Relaxed structures from a DFT study of the coincidence interface of Al3Sc(111) with two sheets of graphene

They can include metastable forms and reference structures, such as a clean host or a free molecule. Learned potentials proposed many of the starting structures, and made any amorphous part.

A slab (Al30C64Sc10), relaxed in r2SCAN+rVV10 with the first 32 atoms held:
104
Lattice="8.6554 4.9972 0 -8.6554 4.9972 0 0 0 25.1062" pbc="T T F"
C 0 0 19.114
C -2.164 1.249 19.114
C -0.721 1.249 19.114
C 2.164 1.249 19.114
C -4.328 2.499 19.114
C -2.885 2.499 19.114
C 0 2.499 19.114
C 1.443 2.499 19.114
C 4.328 2.499 19.114
C -6.492 3.748 19.114
C -5.049 3.748 19.114
C -2.164 3.748 19.114
C -0.721 3.748 19.114
C 2.164 3.748 19.114
C 3.606 3.748 19.114
C 6.492 3.748 19.114
C -7.213 4.997 19.114
C -4.328 4.997 19.114
C -2.885 4.997 19.114
C 0 4.997 19.114
C 1.443 4.997 19.114
C 4.328 4.997 19.114
C 5.77 4.997 19.114
C -5.049 6.246 19.114
C -2.164 6.246 19.114
C -0.721 6.246 19.114
C 2.164 6.246 19.114
C 3.606 6.246 19.114
C -2.885 7.496 19.114
C 0 7.496 19.114
C 1.443 7.496 19.114
C -0.721 8.745 19.114
Al 0.377 1.486 6.412
Al -3.944 3.948 6.426
Al 1.794 3.929 6.432
Al 4.725 3.934 6.362
Al -2.513 6.443 6.408
Al 3.249 6.464 6.417
Al -1.097 8.926 6.423
Al 1.862 8.904 6.415
Al -1.069 3.933 6.451
Sc -5.411 6.448 6.531
Sc 6.15 6.437 6.54
Sc 0.392 6.438 6.576
Al -3.873 7.32 8.727
Al -1.005 2.292 8.836
Al -5.402 4.734 8.812
Al 4.677 7.292 8.83
Al 1.832 2.266 8.932
Al 0.407 4.753 8.891
Sc 3.274 4.755 8.93
Al 6.161 4.793 8.85
Al -1.027 7.27 8.86
Al 1.868 7.273 8.924
Sc 0.389 9.758 8.892
Sc -2.493 4.778 9.07
Al -4.25 5.856 10.978
Al -2.474 2.69 11.127
Sc -2.528 8.101 11.101
Sc 0.305 3.143 11.303
Sc -5.281 3.231 11.308
Al -0.834 5.744 11.305
Al 3.135 3.21 11.441
Al 7.631 5.535 11.351
Al 4.644 5.6 11.377
Al 1.852 5.694 11.375
Al 0.444 8.129 11.401
Al -6.919 5.64 11.466
Al -2.785 4.568 12.721
Al 4.862 3.945 13.399
Al -1.969 6.9 13.463
Sc -5.001 6.37 13.656
C -0.018 0.176 15.734
C 0.692 1.421 15.73
C 2.137 1.422 15.738
C 4.3 2.671 15.738
C -6.512 3.909 15.737
C 5.038 3.939 15.718
C 6.482 3.937 15.744
C 4.306 5.187 15.74
C 7.2 5.178 15.747
C -1.447 7.671 15.72
C -0.001 7.669 15.744
C 0.708 8.915 15.734
C -2.18 1.428 15.763
C -4.343 2.672 15.772
C -1.458 2.67 15.775
C -0.019 2.669 15.755
C 2.856 2.673 15.757
C -3.619 3.911 15.791
C -2.177 3.915 15.804
C 0.704 3.921 15.765
C 2.138 3.93 15.757
C -5.792 5.158 15.752
C -4.348 5.161 15.797
C -1.449 5.16 15.807
C -0.011 5.168 15.784
C 2.859 5.174 15.761
C -3.631 6.412 15.782
C -2.17 6.41 15.76
C 0.711 6.418 15.765
C 2.147 6.42 15.757
C 5.035 6.43 15.762
C 2.868 7.666 15.752

A slab (Al33C64Sc11), relaxed in r2SCAN+rVV10 with the first 32 atoms held:
108
Lattice="8.6554 4.9972 0 -8.6554 4.9972 0 0 0 25.1062" pbc="T T F"
C -0.718 1.222 19.114
C -2.882 2.471 19.114
C 0.003 2.471 19.114
C 1.445 2.471 19.114
C -5.046 3.72 19.114
C -2.161 3.72 19.114
C -0.718 3.72 19.114
C 2.167 3.72 19.114
C 3.609 3.72 19.114
C -7.21 4.97 19.114
C -4.325 4.97 19.114
C -2.882 4.97 19.114
C 0.003 4.97 19.114
C 1.445 4.97 19.114
C 4.331 4.97 19.114
C 5.773 4.97 19.114
C -6.489 6.219 19.114
C -5.046 6.219 19.114
C -2.161 6.219 19.114
C -0.718 6.219 19.114
C 2.167 6.219 19.114
C 3.609 6.219 19.114
C 6.494 6.219 19.114
C -4.325 7.468 19.114
C -2.882 7.468 19.114
C 0.003 7.468 19.114
C 1.445 7.468 19.114
C 4.331 7.468 19.114
C -2.161 8.718 19.114
C -0.718 8.718 19.114
C 2.167 8.718 19.114
C 0.003 9.967 19.114
Al 0.931 1.352 5.429
Al -6.258 3.806 5.413
Al -3.403 3.814 5.427
Al -0.488 3.813 5.434
Al 2.337 3.79 5.402
Al 5.284 3.8 5.366
Al -1.954 6.341 5.392
Al 3.826 6.372 5.377
Al -0.513 8.812 5.387
Sc -1.952 1.326 5.545
Sc 0.946 6.319 5.543
Sc -4.84 6.325 5.574
Sc 3.823 4.654 7.847
Al 6.717 4.663 7.821
Al -3.379 7.166 7.835
Al -0.516 7.159 7.812
Al 2.409 7.175 7.825
Al -3.404 2.187 7.851
Al -0.487 2.185 7.876
Al 2.342 2.177 7.871
Al 0.926 4.637 7.861
Sc -7.712 4.667 7.948
Al -4.837 4.66 7.888
Sc -1.961 4.675 7.974
Sc -1.934 8.018 10.072
Sc -4.848 2.993 10.201
Al 2.39 5.46 10.228
Al 0.937 7.911 10.212
Al -1.942 2.929 10.331
Al 3.83 2.947 10.275
Sc 0.941 3.005 10.305
Al -0.543 5.459 10.332
Al 5.293 5.527 10.276
Al -0.535 0.53 10.37
Al -6.274 5.508 10.411
Al -3.395 5.484 10.404
Al 5.281 3.83 12.45
Al 3.835 6.245 12.446
Al -0.489 8.689 12.442
Al -6.429 3.767 12.51
Al 2.588 3.867 12.555
Al -1.982 6.391 12.558
Sc 0.925 6.196 12.691
Sc -4.847 6.271 13.045
C 0.78 1.171 15.722
C -1.379 2.419 15.735
C 0.062 2.419 15.731
C 2.948 2.421 15.709
C -3.539 3.665 15.718
C -2.099 3.667 15.732
C 0.784 3.667 15.743
C -5.708 4.915 15.691
C -4.261 4.915 15.689
C -1.379 4.917 15.747
C 0.062 4.915 15.739
C -6.432 6.168 15.691
C -3.54 6.168 15.711
C 0.785 6.168 15.742
C -4.262 7.419 15.73
C 2.225 3.673 15.755
C 5.115 3.673 15.776
C 2.95 4.917 15.784
C 4.393 4.918 15.788
C 7.277 4.919 15.769
C -2.094 6.168 15.759
C 2.231 6.168 15.768
C 5.114 6.167 15.766
C 6.556 6.168 15.753
C -1.379 7.417 15.792
C 0.062 7.42 15.78
C 2.95 7.418 15.773
C 4.393 7.417 15.754
C -2.1 8.667 15.788
C 0.785 8.667 15.783
C 2.225 8.662 15.757
C 0.064 9.917 15.761

A slab (Al36C64Sc12), relaxed in r2SCAN+rVV10 with the first 32 atoms held:
112
Lattice="8.6554 4.9972 0 -8.6554 4.9972 0 0 0 25.1062" pbc="T T F"
C -0.73 1.244 19.114
C 2.155 1.244 19.114
C -2.894 2.493 19.114
C -0.009 2.493 19.114
C 1.433 2.493 19.114
C 4.319 2.493 19.114
C -5.058 3.742 19.114
C -2.173 3.742 19.114
C -0.73 3.742 19.114
C 2.155 3.742 19.114
C 3.597 3.742 19.114
C 6.482 3.742 19.114
C -7.222 4.992 19.114
C -4.337 4.992 19.114
C -2.894 4.992 19.114
C -0.009 4.992 19.114
C 1.433 4.992 19.114
C 4.319 4.992 19.114
C 5.761 4.992 19.114
C 8.646 4.992 19.114
C -5.058 6.241 19.114
C -2.173 6.241 19.114
C -0.73 6.241 19.114
C 2.155 6.241 19.114
C 3.597 6.241 19.114
C 6.482 6.241 19.114
C -2.894 7.49 19.114
C -0.009 7.49 19.114
C 1.433 7.49 19.114
C 4.319 7.49 19.114
C -0.73 8.74 19.114
C 2.155 8.74 19.114
Al -0.73 1.267 4.856
Al -5.079 3.731 4.856
Al -2.152 3.731 4.856
Al 0.692 3.731 4.856
Al 3.618 3.731 4.856
Al 6.462 3.731 4.856
Al -3.616 6.265 4.856
Al 2.155 6.265 4.856
Al 0.733 8.728 4.856
Sc 2.155 1.244 4.987
Sc -0.73 6.241 4.988
Sc 5.04 6.241 4.988
Al -2.149 2.09 7.291
Al 0.689 2.09 7.291
Al 3.621 2.09 7.291
Al -6.5 4.548 7.291
Al -0.73 4.548 7.291
Al 5.04 4.548 7.291
Al -2.197 7.088 7.291
Al 0.736 7.088 7.291
Al 3.574 7.088 7.291
Sc -3.615 4.575 7.37
Sc 2.155 4.575 7.37
Sc 7.925 4.575 7.37
Sc -0.73 2.91 9.644
Sc 5.04 2.91 9.644
Sc 2.155 7.907 9.644
Al 0.69 0.398 9.729
Al -3.615 2.935 9.729
Al 2.155 2.935 9.729
Al -5.036 5.396 9.729
Al -2.195 5.395 9.73
Al 0.735 5.395 9.73
Al 3.575 5.396 9.729
Al 6.504 5.395 9.729
Al -0.73 7.933 9.73
Al -0.73 1.216 12.142
Sc 2.155 1.244 12.057
Al -5.034 3.756 12.142
Al 3.573 3.756 12.142
Sc -0.73 6.241 12.058
Sc 5.04 6.241 12.058
Al -2.196 3.756 12.151
Al 0.735 3.756 12.152
Al 6.506 3.756 12.151
Al -3.615 6.215 12.152
Al 2.155 6.214 12.151
Al 0.689 8.753 12.152
C 0.711 1.244 15.764
C 2.155 1.244 15.755
C -1.451 2.494 15.773
C -0.009 2.494 15.774
C 2.877 2.494 15.764
C 4.319 2.493 15.774
C -3.615 3.743 15.775
C -2.173 3.743 15.779
C 0.712 3.743 15.778
C 2.154 3.743 15.775
C 5.04 3.742 15.773
C 6.483 3.743 15.779
C -5.779 4.991 15.764
C -4.336 4.992 15.775
C -1.452 4.992 15.784
C -0.009 4.992 15.785
C 2.875 4.992 15.775
C 4.318 4.991 15.764
C 7.204 4.991 15.775
C 8.646 4.991 15.775
C -3.615 6.241 15.778
C -2.173 6.241 15.785
C 0.712 6.241 15.784
C 2.155 6.241 15.779
C 5.04 6.241 15.753
C 6.484 6.241 15.764
C -1.452 7.49 15.784
C -0.009 7.49 15.785
C 2.875 7.49 15.773
C 4.318 7.492 15.764
C 0.712 8.74 15.778
C 2.154 8.739 15.774

A slab (Al36C64Sc12), relaxed in r2SCAN+rVV10 with the first 32 atoms held:
112
Lattice="8.6554 4.9972 0 -8.6554 4.9972 0 0 0 25.1062" pbc="T T F"
C -0.718 1.222 19.114
C -2.882 2.471 19.114
C 0.003 2.471 19.114
C 1.445 2.471 19.114
C -5.046 3.72 19.114
C -2.161 3.72 19.114
C -0.718 3.72 19.114
C 2.167 3.72 19.114
C 3.609 3.72 19.114
C -7.21 4.97 19.114
C -4.325 4.97 19.114
C -2.882 4.97 19.114
C 0.003 4.97 19.114
C 1.445 4.97 19.114
C 4.331 4.97 19.114
C 5.773 4.97 19.114
C -6.489 6.219 19.114
C -5.046 6.219 19.114
C -2.161 6.219 19.114
C -0.718 6.219 19.114
C 2.167 6.219 19.114
C 3.609 6.219 19.114
C 6.494 6.219 19.114
C -4.325 7.468 19.114
C -2.882 7.468 19.114
C 0.003 7.468 19.114
C 1.445 7.468 19.114
C 4.331 7.468 19.114
C -2.161 8.718 19.114
C -0.718 8.718 19.114
C 2.167 8.718 19.114
C 0.003 9.967 19.114
Al 0.003 0.829 4.863
Al -4.345 3.292 4.863
Al -1.419 3.292 4.863
Al 1.425 3.292 4.863
Al 4.351 3.292 4.863
Al -2.882 5.826 4.863
Al 2.888 5.826 4.863
Al -1.46 8.289 4.863
Al 1.466 8.289 4.863
Sc -5.767 5.803 4.994
Sc 0.003 5.803 4.994
Sc 5.773 5.803 4.994
Al -1.416 1.652 7.297
Al 1.422 1.652 7.297
Al -5.767 4.11 7.297
Al 0.003 4.11 7.297
Al 5.773 4.11 7.297
Al -4.301 6.649 7.297
Al -1.463 6.649 7.297
Al 1.469 6.649 7.297
Al 4.307 6.649 7.297
Sc -2.882 4.136 7.376
Sc 2.888 4.137 7.376
Sc 0.003 9.134 7.376
Sc -2.882 7.468 9.648
Al -2.882 2.496 9.737
Sc 0.003 2.471 9.651
Al 2.888 2.497 9.736
Al -7.232 4.957 9.737
Al -4.303 4.957 9.736
Al -1.462 4.957 9.736
Al 1.467 4.957 9.737
Al 4.308 4.957 9.736
Al 7.238 4.957 9.736
Al 0.003 7.494 9.736
Sc 2.888 7.468 9.651
Al 4.307 3.317 12.148
Sc -5.767 5.803 12.066
Al -2.882 5.776 12.148
Sc 0.003 5.803 12.066
Sc 5.773 5.802 12.066
Al -1.416 8.315 12.148
Al 0.005 0.778 12.156
Al -4.3 3.316 12.156
Al -1.465 3.316 12.156
Al 1.469 3.32 12.156
Al 2.886 5.775 12.156
Al 1.423 8.317 12.156
C -5.767 4.969 15.748
C 0.002 4.969 15.749
C -6.489 6.22 15.749
C 0.724 6.219 15.748
C 5.051 6.219 15.748
C 6.495 6.219 15.749
C 0.723 1.222 15.751
C -1.439 2.472 15.751
C 0.003 2.471 15.753
C 2.889 2.472 15.762
C -3.603 3.721 15.76
C -2.161 3.721 15.76
C 0.725 3.719 15.751
C 2.167 3.721 15.76
C 5.052 3.72 15.774
C -4.324 4.97 15.762
C -1.441 4.97 15.762
C 2.888 4.969 15.76
C 4.33 4.969 15.762
C 7.216 4.969 15.762
C -3.603 6.219 15.774
C -2.161 6.219 15.774
C 2.168 6.219 15.752
C -4.324 7.468 15.774
C -1.44 7.468 15.774
C 0.002 7.469 15.762
C 2.888 7.468 15.753
C 4.33 7.469 15.752
C -2.161 8.717 15.774
C 0.724 8.718 15.76
C 2.166 8.717 15.752
C 0.003 9.967 15.76

A slab (Al36C64Sc12), relaxed in r2SCAN+rVV10 with the first 32 atoms held:
112
Lattice="8.6554 4.9972 0 -8.6554 4.9972 0 0 0 25.1062" pbc="T T F"
C -0.718 1.222 19.114
C -2.882 2.471 19.114
C 0.003 2.471 19.114
C 1.445 2.471 19.114
C -5.046 3.72 19.114
C -2.161 3.72 19.114
C -0.718 3.72 19.114
C 2.167 3.72 19.114
C 3.609 3.72 19.114
C -7.21 4.97 19.114
C -4.325 4.97 19.114
C -2.882 4.97 19.114
C 0.003 4.97 19.114
C 1.445 4.97 19.114
C 4.331 4.97 19.114
C 5.773 4.97 19.114
C -6.489 6.219 19.114
C -5.046 6.219 19.114
C -2.161 6.219 19.114
C -0.718 6.219 19.114
C 2.167 6.219 19.114
C 3.609 6.219 19.114
C 6.494 6.219 19.114
C -4.325 7.468 19.114
C -2.882 7.468 19.114
C 0.003 7.468 19.114
C 1.445 7.468 19.114
C 4.331 7.468 19.114
C -2.161 8.718 19.114
C -0.718 8.718 19.114
C 2.167 8.718 19.114
C 0.003 9.967 19.114
Al 0.094 0.976 4.86
Al -4.254 3.44 4.86
Al -1.328 3.44 4.86
Al 1.516 3.44 4.86
Al 4.442 3.44 4.86
Al -2.791 5.974 4.86
Al 2.979 5.974 4.86
Al -1.369 8.437 4.86
Al 1.557 8.437 4.86
Sc -5.676 5.95 4.991
Sc 0.094 5.95 4.991
Sc 5.864 5.95 4.991
Al -1.325 1.799 7.294
Al 1.513 1.799 7.294
Al -5.676 4.257 7.294
Al 0.094 4.258 7.294
Al 5.864 4.257 7.294
Al -4.21 6.797 7.294
Al -1.372 6.797 7.294
Al 1.56 6.797 7.294
Al 4.398 6.797 7.294
Sc -2.792 4.285 7.374
Sc 2.979 4.285 7.373
Sc 0.094 9.281 7.373
Sc 0.094 2.619 9.645
Sc -2.791 7.616 9.647
Sc 2.979 7.616 9.647
Al -2.791 2.644 9.733
Al 2.979 2.644 9.733
Al -7.141 5.104 9.733
Al -4.212 5.105 9.735
Al -1.371 5.104 9.733
Al 1.559 5.105 9.733
Al 4.4 5.105 9.734
Al 7.329 5.104 9.733
Al 0.094 7.641 9.734
Al 0.094 0.926 12.145
Al -1.372 3.465 12.146
Al 1.559 3.465 12.145
Sc 0.094 5.95 12.064
Sc 5.864 5.95 12.063
Sc -5.677 5.95 12.064
Al -4.211 3.466 12.153
Al 4.398 3.467 12.154
Al -2.794 5.922 12.152
Al 2.981 5.923 12.154
Al -1.324 8.461 12.153
Al 1.511 8.461 12.151
C 5.061 3.817 15.75
C -5.758 5.067 15.746
C 5.783 5.067 15.749
C -5.036 6.317 15.745
C -3.593 6.317 15.749
C -0.709 6.317 15.747
C 0.734 6.317 15.744
C 5.062 6.317 15.748
C -1.43 7.567 15.75
C 1.456 7.567 15.749
C -0.708 1.32 15.774
C 0.733 1.32 15.772
C -2.872 2.57 15.761
C -1.43 2.569 15.773
C 1.455 2.569 15.771
C 2.897 2.57 15.758
C -5.036 3.817 15.75
C -3.594 3.818 15.758
C -0.709 3.818 15.772
C 0.734 3.818 15.771
C 3.619 3.818 15.757
C -7.201 5.068 15.76
C -2.872 5.067 15.758
C -1.43 5.066 15.76
C 1.456 5.066 15.758
C 2.898 5.067 15.757
C 7.226 5.068 15.761
C 3.618 6.317 15.75
C -2.872 7.566 15.751
C 2.898 7.566 15.751
C -0.708 8.816 15.759
C 0.734 8.816 15.758

A slab (Al36C64Sc12), relaxed in r2SCAN+rVV10 with the first 32 atoms held:
112
Lattice="8.6554 4.9972 0 -8.6554 4.9972 0 0 0 25.1062" pbc="T T F"
C 0 0 19.114
C -2.164 1.249 19.114
C 0.721 1.249 19.114
C 2.164 1.249 19.114
C -4.328 2.499 19.114
C -1.443 2.499 19.114
C 0 2.499 19.114
C 2.885 2.499 19.114
C 4.328 2.499 19.114
C -6.492 3.748 19.114
C -3.606 3.748 19.114
C -2.164 3.748 19.114
C 0.721 3.748 19.114
C 2.164 3.748 19.114
C 5.049 3.748 19.114
C 6.492 3.748 19.114
C -5.77 4.997 19.114
C -4.328 4.997 19.114
C -1.443 4.997 19.114
C 0 4.997 19.114
C 2.885 4.997 19.114
C 4.328 4.997 19.114
C 7.213 4.997 19.114
C -3.606 6.246 19.114
C -2.164 6.246 19.114
C 0.721 6.246 19.114
C 2.164 6.246 19.114
C 5.049 6.246 19.114
C -1.443 7.496 19.114
C 0 7.496 19.114
C 2.885 7.496 19.114
C 0.721 8.745 19.114
Al 1.443 1.922 4.858
Al -5.75 4.385 4.857
Al -2.906 4.385 4.857
Al 0.021 4.385 4.857
Al 2.865 4.385 4.857
Al 5.791 4.385 4.857
Al -1.442 6.919 4.857
Al 4.328 6.919 4.857
Al -0.02 9.382 4.857
Sc -1.442 1.898 4.989
Sc -4.327 6.895 4.989
Sc 1.443 6.895 4.989
Al -2.909 2.745 7.292
Al 0.024 2.745 7.292
Al 2.862 2.744 7.292
Al -4.328 5.202 7.291
Al 1.443 5.202 7.292
Al 7.213 5.203 7.292
Al -2.861 7.742 7.292
Al -0.024 7.742 7.292
Al 2.908 7.741 7.292
Sc -7.213 5.229 7.371
Sc -1.442 5.23 7.37
Sc 4.328 5.229 7.37
Sc -4.328 3.563 9.644
Sc 1.443 3.563 9.645
Sc -1.442 8.561 9.645
Al 0.023 1.052 9.731
Al -1.442 3.589 9.73
Al 4.328 3.589 9.731
Al -5.792 6.049 9.731
Al -2.863 6.05 9.73
Al -0.022 6.05 9.73
Al 2.908 6.049 9.731
Al 5.748 6.049 9.731
Al 1.443 8.587 9.731
Sc -1.442 1.898 12.06
Al -5.795 4.408 12.147
Al -2.861 4.411 12.144
Al -0.025 4.411 12.144
Al 2.91 4.408 12.148
Sc -4.328 6.895 12.06
Al -1.442 6.865 12.142
Sc 1.443 6.895 12.06
Al 1.444 1.871 12.152
Al 5.748 4.412 12.153
Al 4.326 6.869 12.15
Al 0.022 9.409 12.153
C 4.277 2.492 15.742
C 3.555 3.742 15.747
C -5.1 6.239 15.746
C 2.113 6.239 15.746
C 1.391 7.489 15.74
C 2.113 8.739 15.748
C -0.772 1.243 15.75
C 2.112 1.242 15.752
C -2.936 2.492 15.763
C -0.051 2.493 15.761
C 1.392 2.492 15.756
C -5.1 3.741 15.757
C -2.215 3.741 15.774
C -0.772 3.741 15.772
C 2.112 3.741 15.756
C 6.441 3.741 15.753
C -7.264 4.991 15.752
C -4.378 4.99 15.76
C -2.936 4.99 15.771
C -0.051 4.99 15.77
C 1.391 4.99 15.757
C 4.277 4.991 15.753
C 5.719 4.99 15.75
C 8.605 4.99 15.75
C -2.214 6.239 15.768
C -0.773 6.239 15.767
C 3.557 6.24 15.751
C 6.44 6.24 15.752
C -2.935 7.489 15.752
C -0.052 7.489 15.752
C 4.277 7.489 15.759
C -0.772 8.738 15.752

A slab (Al39C64Sc13), relaxed in r2SCAN+rVV10 with the first 32 atoms held:
116
Lattice="8.6554 4.9972 0 -8.6554 4.9972 0 0 0 25.1062" pbc="T T F"
C -0.757 1.231 19.114
C 2.128 1.231 19.114
C -2.921 2.48 19.114
C -0.036 2.48 19.114
C 1.407 2.48 19.114
C 4.292 2.48 19.114
C -5.085 3.73 19.114
C -2.2 3.73 19.114
C -0.757 3.73 19.114
C 2.128 3.73 19.114
C 3.57 3.73 19.114
C 6.456 3.73 19.114
C -7.249 4.979 19.114
C -4.364 4.979 19.114
C -2.921 4.979 19.114
C -0.036 4.979 19.114
C 1.407 4.979 19.114
C 4.292 4.979 19.114
C 5.734 4.979 19.114
C 8.619 4.979 19.114
C -5.085 6.228 19.114
C -2.2 6.228 19.114
C -0.757 6.228 19.114
C 2.128 6.228 19.114
C 3.57 6.228 19.114
C 6.456 6.228 19.114
C -2.921 7.478 19.114
C -0.036 7.478 19.114
C 1.407 7.478 19.114
C 4.292 7.478 19.114
C -0.757 8.727 19.114
C 2.128 8.727 19.114
Al -0.036 1.684 3.836
Al 7.146 4.128 3.836
Al 1.438 9.125 3.836
Al -4.376 4.136 3.861
Al -1.463 4.14 3.861
Al 1.392 4.141 3.86
Al 4.304 4.136 3.86
Al -2.924 6.661 3.861
Al 2.852 6.661 3.86
Sc 2.846 1.646 4.034
Sc -0.036 6.648 4.034
Sc 5.737 6.643 4.034
Al -1.451 2.506 6.3
Al 1.379 2.506 6.3
Al 4.304 2.487 6.323
Al -5.798 4.943 6.3
Al 5.726 4.943 6.3
Al -0.036 4.965 6.323
Sc 8.619 4.979 6.319
Al -1.514 7.489 6.3
Al 1.442 7.489 6.3
Al 4.28 7.485 6.323
Sc -2.921 4.979 6.42
Sc 2.849 4.979 6.42
Al 1.433 0.83 8.652
Sc -0.036 3.329 8.692
Sc 5.721 3.305 8.692
Al 7.151 5.827 8.652
Al -0.036 8.28 8.652
Sc 2.863 8.303 8.692
Al -2.917 3.306 8.775
Al 2.845 3.305 8.775
Al -4.372 5.812 8.775
Al -1.474 5.819 8.775
Al 1.402 5.819 8.775
Al 4.301 5.812 8.775
Al -0.036 1.514 10.857
Al 7.292 4.213 10.857
Al 1.291 9.21 10.857
Al -4.273 4.179 11.113
Al -1.553 4.208 11.113
Al 1.481 4.209 11.111
Al 4.2 4.179 11.111
Al -2.938 6.549 11.113
Al 2.866 6.549 11.111
Sc 2.78 1.608 11.211
Sc 5.803 6.605 11.211
Sc -0.036 6.724 11.211
Al -0.034 3.033 12.887
Al 5.976 3.456 12.887
Al 2.605 8.449 12.887
Sc 8.619 4.979 13.411
C -0.762 1.235 15.728
C 0.69 1.235 15.727
C -7.243 4.981 15.728
C 7.172 4.981 15.727
C -0.758 8.721 15.728
C 0.686 8.721 15.727
C -2.923 2.483 15.765
C -1.486 2.487 15.758
C 1.415 2.487 15.757
C 2.851 2.483 15.763
C -5.081 3.731 15.768
C -3.641 3.731 15.767
C -0.761 3.733 15.768
C 0.689 3.733 15.766
C 3.569 3.731 15.767
C 5.009 3.731 15.766
C -5.797 4.983 15.758
C -2.921 4.979 15.765
C -1.481 4.979 15.767
C 1.409 4.98 15.767
C 2.849 4.979 15.763
C 5.725 4.983 15.757
C -5.082 6.229 15.765
C -3.642 6.226 15.767
C -0.758 6.226 15.765
C 0.686 6.226 15.763
C 3.57 6.226 15.767
C 5.01 6.229 15.763
C -2.922 7.473 15.768
C -1.48 7.468 15.758
C 1.408 7.468 15.757
C 2.85 7.473 15.766

A slab (Al42C64Sc14), relaxed in r2SCAN+rVV10 with the first 32 atoms held:
120
Lattice="8.6554 4.9972 0 -8.6554 4.9972 0 0 0 25.1062" pbc="T T F"
C 0 0 19.114
C -2.164 1.249 19.114
C -0.721 1.249 19.114
C 2.164 1.249 19.114
C -4.328 2.499 19.114
C -2.885 2.499 19.114
C 0 2.499 19.114
C 1.443 2.499 19.114
C 4.328 2.499 19.114
C -6.492 3.748 19.114
C -5.049 3.748 19.114
C -2.164 3.748 19.114
C -0.721 3.748 19.114
C 2.164 3.748 19.114
C 3.606 3.748 19.114
C 6.492 3.748 19.114
C -7.213 4.997 19.114
C -4.328 4.997 19.114
C -2.885 4.997 19.114
C 0 4.997 19.114
C 1.443 4.997 19.114
C 4.328 4.997 19.114
C 5.77 4.997 19.114
C -5.049 6.246 19.114
C -2.164 6.246 19.114
C -0.721 6.246 19.114
C 2.164 6.246 19.114
C 3.606 6.246 19.114
C -2.885 7.496 19.114
C 0 7.496 19.114
C 1.443 7.496 19.114
C -0.721 8.745 19.114
Al -2.165 2.057 3.429
Al 0.688 2.057 3.444
Al -3.624 4.583 3.432
Al 2.145 4.576 3.433
Al -5.052 7.052 3.435
Al -2.196 7.054 3.442
Al 0.723 7.05 3.441
Al 3.573 7.051 3.433
Al 7.916 4.592 3.451
Sc -6.508 4.564 3.597
Sc -0.739 4.564 3.584
Sc 5.031 4.564 3.585
Al 0.679 0.41 5.898
Al -0.737 2.864 5.877
Al -5.035 5.414 5.885
Al -2.203 5.413 5.882
Al 0.722 5.407 5.889
Al 3.561 5.408 5.875
Al 6.501 5.41 5.888
Al -3.62 7.867 5.884
Al 2.144 7.86 5.882
Sc -3.627 2.897 5.963
Sc 2.145 2.892 5.981
Sc -0.733 7.897 5.976
Sc -0.731 1.24 8.3
Al 2.142 1.24 8.316
Al -5.072 3.726 8.275
Al -2.162 3.727 8.259
Al 0.718 3.718 8.303
Al 3.586 3.736 8.27
Sc -3.617 6.238 8.283
Sc 2.143 6.227 8.272
Al -0.731 6.264 8.311
Al 5.036 6.252 8.289
Al -2.162 8.738 8.297
Al 0.689 8.729 8.351
Al -3.584 4.438 10.542
Al 3.485 2.105 10.617
Sc -0.716 4.591 10.642
Sc 5.007 4.572 10.614
Al -2.154 2.019 10.661
Sc -6.458 4.549 10.681
Al 2.128 4.598 10.679
Al 3.571 7.047 10.656
Al -2.093 7.16 10.728
Al 0.713 1.984 10.827
Al 0.671 7.12 10.787
Al -0.704 9.547 10.802
Al -3.688 6.152 12.671
Al -2.149 3.654 12.817
Al 5.053 6.316 12.847
Al 3.512 3.616 12.892
Al -4.88 3.689 12.901
Al 0.777 3.666 12.869
Sc 2.197 6.244 13.407
Sc -6.493 6.113 13.616
C 0.661 1.173 15.742
C 1.384 2.424 15.723
C 2.837 2.422 15.737
C 0.655 3.676 15.727
C 3.569 3.675 15.724
C -7.271 4.92 15.714
C 1.384 4.925 15.678
C 2.837 4.927 15.691
C -0.783 6.175 15.742
C 0.659 6.176 15.681
C 3.559 6.173 15.728
C 1.384 7.424 15.668
C 2.837 7.424 15.706
C -0.774 8.671 15.728
C 0.656 8.67 15.684
C -0.782 1.175 15.768
C -2.932 2.425 15.841
C -1.495 2.423 15.822
C -5.086 3.672 15.767
C -3.654 3.673 15.849
C -0.775 3.676 15.808
C 5.002 3.675 15.777
C -5.815 4.922 15.758
C -1.497 4.928 15.814
C 5.726 4.923 15.782
C 7.16 4.924 15.765
C -5.095 6.17 15.794
C -3.647 6.172 15.816
C 5.008 6.173 15.777
C -2.931 7.421 15.796
C -1.497 7.422 15.756
C -2.932 4.926 15.855
